Relaxed crystal structures

Sr2SbS2 (P4/nmm), relaxed in r2SCAN+rVV10:
{"group": "P4/nmm", "origin": 2, "cell": {"a": 4.205, "c": 16.028}, "sites": [["Sb", "2a", 0.75, 0.25, 0], ["Sr", "2c", 0.25, 0.25, 0.218], ["S", "2c", 0.25, 0.25, 0.405], ["Sr", "2c", 0.25, 0.25, 0.5939], ["S", "2c", 0.25, 0.25, 0.7802]]}

BaLaSbS2 (P4/nmm), relaxed in r2SCAN+rVV10:
{"group": "P4/nmm", "origin": 2, "cell": {"a": 4.29, "c": 15.439}, "sites": [["Sb", "2a", 0.75, 0.25, 0], ["La", "2c", 0.25, 0.25, 0.1787], ["S", "2c", 0.25, 0.25, 0.3807], ["Ba", "2c", 0.25, 0.25, 0.6002], ["S", "2c", 0.25, 0.25, 0.7926]]}

CaY3Sb4S12 (Pm), relaxed in r2SCAN+rVV10:
{"group": "Pm", "cell": {"a": 11.339, "b": 3.779, "c": 10.61, "beta": 91.07}, "sites": [["Ca", "1a", 0.3125, 0, 0.4884], ["Y", "1b", 0.186, 0.5, 1.0159], ["Y", "1b", 0.6867, 0.5, 0.4974], ["Y", "1a", 0.8139, 0, -0.0083], ["Sb", "1a", 0.036, 0, 0.6988], ["Sb", "1b", 0.468, 0.5, 0.1969], ["Sb", "1b", 0.968, 0.5, 0.3022], ["Sb", "1a", 0.5301, 0, 0.7912], ["S", "1a", 0.0358, 0, 0.128], ["S", "1b", 0.4659, 0.5, 0.6228], ["S", "1b", 0.9609, 0.5, 0.8802], ["S", "1a", 0.5429, 0, 0.3742], ["S", "1a", 0.378, 0, 0.0443], ["S", "1b", 0.127, 0.5, 0.5601], ["S", "1b", 0.6304, 0.5, 0.9449], ["S", "1a", 0.8691, 0, 0.4469], ["S", "1a", 0.2172, 0, 0.8289], ["S", "1b", 0.2746, 0.5, 0.2924], ["S", "1b", 0.7814, 0.5, 0.182], ["S", "1a", 0.7217, 0, 0.6863]]}

Sr4Cu3Sb4S12 (P1), relaxed in r2SCAN+rVV10:
{"group": "P1", "cell": {"a": 11.737, "b": 3.984, "c": 11.122, "alpha": 89.67, "beta": 90.39, "gamma": 89.86}, "sites": [["Sr", "1a", 0.32, 0, 0.492], ["Sr", "1a", 0.1851, 0.5037, 1.0359], ["Sr", "1a", 0.675, 0.5073, 0.5127], ["Sr", "1a", 0.821, 0.001, 0.0106], ["Cu", "1a", 0.2682, 0.5115, 0.7344], ["Cu", "1a", 0.7699, 0.5071, 0.7924], ["Cu", "1a", 0.7287, 0.013, 0.2944], ["Sb", "1a", 0.0269, 0.0482, 0.6995], ["Sb", "1a", 0.4637, 0.451, 0.199], ["Sb", "1a", 0.9749, 0.5736, 0.3169], ["Sb", "1a", 0.5227, 1.0412, 0.8258], ["S", "1a", 0.0317, 0.9979, 0.1551], ["S", "1a", 0.4494, 0.4931, 0.6616], ["S", "1a", 0.9547, 0.4951, 0.8585], ["S", "1a", 0.5466, 0.0131, 0.3646], ["S", "1a", 0.3847, 0.0149, 0.0533], ["S", "1a", 0.1309, 0.4968, 0.5717], ["S", "1a", 0.6299, 0.4925, 0.9489], ["S", "1a", 0.8693, 0.9878, 0.453], ["S", "1a", 0.207, 0.0053, 0.8211], ["S", "1a", 0.2827, 0.4972, 0.3001], ["S", "1a", 0.7848, 0.5084, 0.2113], ["S", "1a", 0.7112, 0.0065, 0.7099]]}

La3SnSb4S12 (P1), relaxed in r2SCAN+rVV10:
{"group": "P1", "cell": {"a": 11.519, "b": 4.025, "c": 10.724, "alpha": 87.76, "beta": 90.57, "gamma": 91.5}, "sites": [["Sn", "1a", 0.3314, -0.1358, 0.48], ["La", "1a", 0.1849, 0.5223, 0.0101], ["La", "1a", 0.6938, 0.4933, 0.4943], ["La", "1a", 0.812, 0.0169, 0.9859], ["Sb", "1a", 0.047, -0.0022, 0.6949], ["Sb", "1a", 0.4756, 0.4207, 0.1954], ["Sb", "1a", 0.9674, 0.5927, 0.3017], ["Sb", "1a", 0.5265, 0.8885, 0.791], ["S", "1a", 0.0363, 0.017, 0.1307], ["S", "1a", 0.4628, 0.4803, 0.6236], ["S", "1a", 0.962, 0.5452, 0.8666], ["S", "1a", 0.5424, -0.0081, 0.3716], ["S", "1a", 0.375, 0.018, 0.0602], ["S", "1a", 0.1322, 0.5784, 0.558], ["S", "1a", 0.6236, 0.5, 0.9455], ["S", "1a", 0.8765, -0.0119, 0.4476], ["S", "1a", 0.223, 0.0398, 0.8213], ["S", "1a", 0.2874, 0.4401, 0.3114], ["S", "1a", 0.7805, 0.5136, 0.1915], ["S", "1a", 0.7178, -0.0145, 0.6935]]}

PbLa3Sb4S12 (P1), relaxed in r2SCAN+rVV10:
{"group": "P1", "cell": {"a": 11.842, "b": 3.941, "c": 10.53, "alpha": 89.91, "beta": 90.66, "gamma": 90.08}, "sites": [["Pb", "1a", 0.3197, 0.988, 0.4873], ["La", "1a", 0.1842, 0.5015, 0.0132], ["La", "1a", 0.6895, 0.4984, 0.4919], ["La", "1a", 0.813, 0.0054, 0.9901], ["Sb", "1a", 0.0405, -0.0055, 0.6916], ["Sb", "1a", 0.4675, 0.5299, 0.1888], ["Sb", "1a", 0.967, 0.544, 0.3093], ["Sb", "1a", 0.5343, 0.9563, 0.795], ["S", "1a", 0.0344, 0.0007, 0.1378], ["S", "1a", 0.4724, 0.497, 0.632], ["S", "1a", 0.9627, 0.505, 0.8723], ["S", "1a", 0.5404, 0.996, 0.3647], ["S", "1a", 0.3782, -0.0035, 0.0427], ["S", "1a", 0.1207, 0.5047, 0.5561], ["S", "1a", 0.6271, 0.5111, 0.9523], ["S", "1a", 0.8752, 0.9958, 0.4545], ["S", "1a", 0.2163, 0.0017, 0.8166], ["S", "1a", 0.2819, 0.4991, 0.2926], ["S", "1a", 0.7832, 0.5065, 0.1978], ["S", "1a", 0.7212, 0.9964, 0.6964]]}

CaLa3Sb4S12 (P1), relaxed in r2SCAN:
{"group": "P1", "cell": {"a": 11.872, "b": 3.985, "c": 10.548, "alpha": 90.52, "beta": 90.85, "gamma": 89.63}, "sites": [["Ca", "1a", 0.3209, 1.0093, 0.4953], ["La", "1a", 0.1856, 0.4982, 0.0179], ["La", "1a", 0.688, 0.4994, 0.4902], ["La", "1a", 0.8128, 0.004, 0.986], ["Sb", "1a", 0.0459, 0.054, 0.6921], ["Sb", "1a", 0.4634, 0.5729, 0.1973], ["Sb", "1a", 0.9661, 0.5737, 0.3068], ["Sb", "1a", 0.5314, 0.9204, 0.7948], ["S", "1a", 0.0332, -0.004, 0.1352], ["S", "1a", 0.4655, 0.5056, 0.625], ["S", "1a", 0.9644, 0.4923, 0.8679], ["S", "1a", 0.5388, 0.9992, 0.3675], ["S", "1a", 0.3746, 0.9873, 0.0451], ["S", "1a", 0.1322, 0.4934, 0.555], ["S", "1a", 0.6283, 0.5206, 0.95], ["S", "1a", 0.8733, 0.995, 0.4543], ["S", "1a", 0.2181, -0.0018, 0.8203], ["S", "1a", 0.2834, 0.512, 0.3022], ["S", "1a", 0.7848, 0.5124, 0.1934], ["S", "1a", 0.7155, 0.994, 0.6935]]}

Ca2La2CuSb4S12 (P1), relaxed in r2SCAN:
{"group": "P1", "cell": {"a": 11.799, "b": 3.953, "c": 10.688, "alpha": 90.75, "beta": 90.84, "gamma": 89.74}, "sites": [["Ca", "1a", 0.322, 0, 0.485], ["Ca", "1a", 0.182, 0.488, 0.0347], ["La", "1a", 0.6866, 0.4832, 0.4908], ["La", "1a", 0.8127, -0.0092, 0.9946], ["Cu", "1a", 0.2686, 0.4928, 0.7292], ["Sb", "1a", 0.0268, 0.033, 0.7001], ["Sb", "1a", 0.456, 0.5374, 0.1966], ["Sb", "1a", 0.9687, 0.5775, 0.304], ["Sb", "1a", 0.5321, 0.9405, 0.8078], ["S", "1a", 0.0314, -0.0151, 0.1366], ["S", "1a", 0.4456, 0.4994, 0.6449], ["S", "1a", 0.9652, 0.4772, 0.873], ["S", "1a", 0.5387, -0.0196, 0.3745], ["S", "1a", 0.3731, 0.9808, 0.0527], ["S", "1a", 0.1316, 0.4641, 0.569], ["S", "1a", 0.6272, 0.5044, 0.9534], ["S", "1a", 0.8724, 0.9796, 0.4577], ["S", "1a", 0.2116, -0.0086, 0.8232], ["S", "1a", 0.277, 0.4992, 0.3059], ["S", "1a", 0.7846, 0.501, 0.1983], ["S", "1a", 0.7112, -0.0181, 0.6944]]}

PbLa3Sb4Se4S8 (P1), relaxed in r2SCAN+rVV10:
{"group": "P1", "cell": {"a": 12.092, "b": 3.991, "c": 10.618, "alpha": 89.42, "beta": 89.26, "gamma": 90.25}, "sites": [["Pb", "1a", 0.3031, 0.9759, 0.4957], ["La", "1a", 0.1748, 0.5, 0.0023], ["La", "1a", 0.7003, 0.4951, 0.493], ["La", "1a", 0.8168, 0.0051, 0.9949], ["Sb", "1a", 0.0329, -0.0366, 0.6924], ["Sb", "1a", 0.4695, 0.4982, 0.188], ["Sb", "1a", 0.968, 0.5706, 0.3047], ["Sb", "1a", 0.5453, 0.9777, 0.8026], ["S", "1a", 0.0334, 1.0003, 0.1319], ["Se", "1a", 0.472, 0.4938, 0.6419], ["S", "1a", 0.9582, 0.5084, 0.8731], ["Se", "1a", 0.5383, 0.9927, 0.3689], ["Se", "1a", 0.3799, 0.9985, 0.0298], ["S", "1a", 0.1135, 0.51, 0.5545], ["S", "1a", 0.6349, 0.5034, 0.956], ["S", "1a", 0.8768, 0.9882, 0.4521], ["S", "1a", 0.2069, 0.0001, 0.8104], ["Se", "1a", 0.2724, 0.4895, 0.2919], ["S", "1a", 0.7875, 0.5071, 0.2008], ["S", "1a", 0.7267, 0.9943, 0.694]]}

SrLa2Sb5Se4S8 (P1), relaxed in r2SCAN:
{"group": "P1", "cell": {"a": 12.138, "b": 4.118, "c": 10.649, "alpha": 89.61, "beta": 89.23, "gamma": 90.92}, "sites": [["Sb", "1a", 0.342, 0.97, 0.475], ["La", "1a", 0.2068, 0.652, -0.02], ["La", "1a", 0.7344, 0.6318, 0.4592], ["Sr", "1a", 0.8464, 0.1547, 0.9678], ["Sb", "1a", 0.0742, 1.0717, 0.6783], ["Sb", "1a", 0.5113, 0.6641, 0.1592], ["Sb", "1a", 0.9975, 0.7611, 0.275], ["Sb", "1a", 0.5708, 1.0404, 0.7744], ["S", "1a", 0.0709, 0.1492, 0.1047], ["Se", "1a", 0.493, 0.6062, 0.6014], ["S", "1a", 0.9991, 0.6625, 0.8365], ["Se", "1a", 0.5752, 1.1231, 0.3377], ["Se", "1a", 0.408, 1.1343, 0.0185], ["S", "1a", 0.1654, 0.6729, 0.531], ["S", "1a", 0.6574, 0.6568, 0.921], ["S", "1a", 0.9118, 1.1238, 0.4345], ["S", "1a", 0.2461, 0.1494, 0.7939], ["Se", "1a", 0.3196, 0.586, 0.2808], ["S", "1a", 0.8193, 0.6592, 0.1805], ["S", "1a", 0.7451, 1.1268, 0.6572]]}

PbNd3Sb4Se4S8 (P1), relaxed in r2SCAN+rVV10:
{"group": "P1", "cell": {"a": 11.95, "b": 3.925, "c": 10.651, "alpha": 89.81, "beta": 89.25, "gamma": 90.08}, "sites": [["Pb", "1a", 0.3021, 0.9988, 0.4936], ["Nd", "1a", 0.1753, 0.4994, 0.0024], ["Nd", "1a", 0.7004, 0.4979, 0.4933], ["Nd", "1a", 0.8175, -0.0014, 0.998], ["Sb", "1a", 0.0301, 0.994, 0.6948], ["Sb", "1a", 0.4706, 0.5015, 0.1874], ["Sb", "1a", 0.9685, 0.5555, 0.3031], ["Sb", "1a", 0.5469, 1.0034, 0.8007], ["S", "1a", 0.0334, -0.0028, 0.1304], ["Se", "1a", 0.4732, 0.4997, 0.6394], ["S", "1a", 0.9579, 0.4986, 0.8779], ["Se", "1a", 0.5397, 0.9972, 0.37], ["Se", "1a", 0.3785, 0.999, 0.0283], ["S", "1a", 0.112, 0.5014, 0.558], ["S", "1a", 0.6379, 0.4946, 0.9542], ["S", "1a", 0.8755, 0.9907, 0.4499], ["S", "1a", 0.2059, -0.0006, 0.8135], ["Se", "1a", 0.2703, 0.4986, 0.2888], ["S", "1a", 0.7863, 0.5027, 0.1989], ["S", "1a", 0.7288, 0.9977, 0.6896]]}

PbLa3Sb4Se4S8 (Pm), relaxed in r2SCAN+rVV10:
{"group": "Pm", "cell": {"a": 8.242, "b": 4.142, "c": 14.639, "beta": 84.53}, "sites": [["Pb", "1a", 0.4859, 0, 0.8606], ["La", "1b", 0.0725, 0.5, 0.3418], ["La", "1b", 0.5821, 0.5, 0.1622], ["La", "1a", 0.8703, 0, 0.6348], ["Sb", "1a", 0.1753, 0, 0.0672], ["Sb", "1b", 0.3133, 0.5, 0.5747], ["Sb", "1b", 0.8741, 0.5, 0.9351], ["Sb", "1a", 0.618, 0, 0.4292], ["S", "1a", 0.3022, 0, 0.2173], ["S", "1b", 0.0863, 0.5, 0.6903], ["S", "1b", 0.7146, 0.5, 0.7903], ["S", "1a", 0.8121, 0, 0.2902], ["S", "1a", 0.1368, 0, 0.4798], ["S", "1b", 0.3629, 0.5, 1.0116], ["S", "1b", 0.8065, 0.5, 0.498], ["S", "1a", 0.6738, 0, 0.0276], ["Se", "1a", 0.0809, 0, 0.881], ["Se", "1b", 0.4519, 0.5, 0.3567], ["Se", "1b", 0.972, 0.5, 0.1295], ["Se", "1a", 0.4744, 0, 0.6573]]}

PbLa3Sb4Se4S8 (P1), relaxed in r2SCAN+rVV10:
{"group": "P1", "cell": {"a": 8.162, "b": 4.157, "c": 14.748, "alpha": 89.92, "beta": 84.43, "gamma": 89.94}, "sites": [["Pb", "1a", 0.4795, 0.0079, 0.8624], ["La", "1a", 0.0794, 0.5089, 0.3396], ["La", "1a", 0.5842, 0.4997, 0.1688], ["La", "1a", 0.8714, 0, 0.6254], ["Sb", "1a", 0.1787, 0.0081, 0.0688], ["Sb", "1a", 0.3211, 0.4508, 0.5727], ["Sb", "1a", 0.8737, 0.509, 0.941], ["Sb", "1a", 0.6025, 0.9313, 0.4226], ["S", "1a", 0.3003, 0.0054, 0.2194], ["S", "1a", 0.0863, 0.4924, 0.6838], ["Se", "1a", 0.7132, 0.5077, 0.7868], ["S", "1a", 0.8011, -0.0096, 0.2867], ["S", "1a", 0.1402, 0.012, 0.4743], ["S", "1a", 0.3669, 0.5013, 0.0167], ["S", "1a", 0.7999, 0.508, 0.4912], ["S", "1a", 0.6723, -0.0003, 0.0302], ["Se", "1a", 0.0812, 0.0031, 0.8845], ["S", "1a", 0.45, 0.485, 0.3532], ["Se", "1a", 0.9734, 0.4998, 0.1303], ["Se", "1a", 0.4733, -0.0181, 0.6582]]}
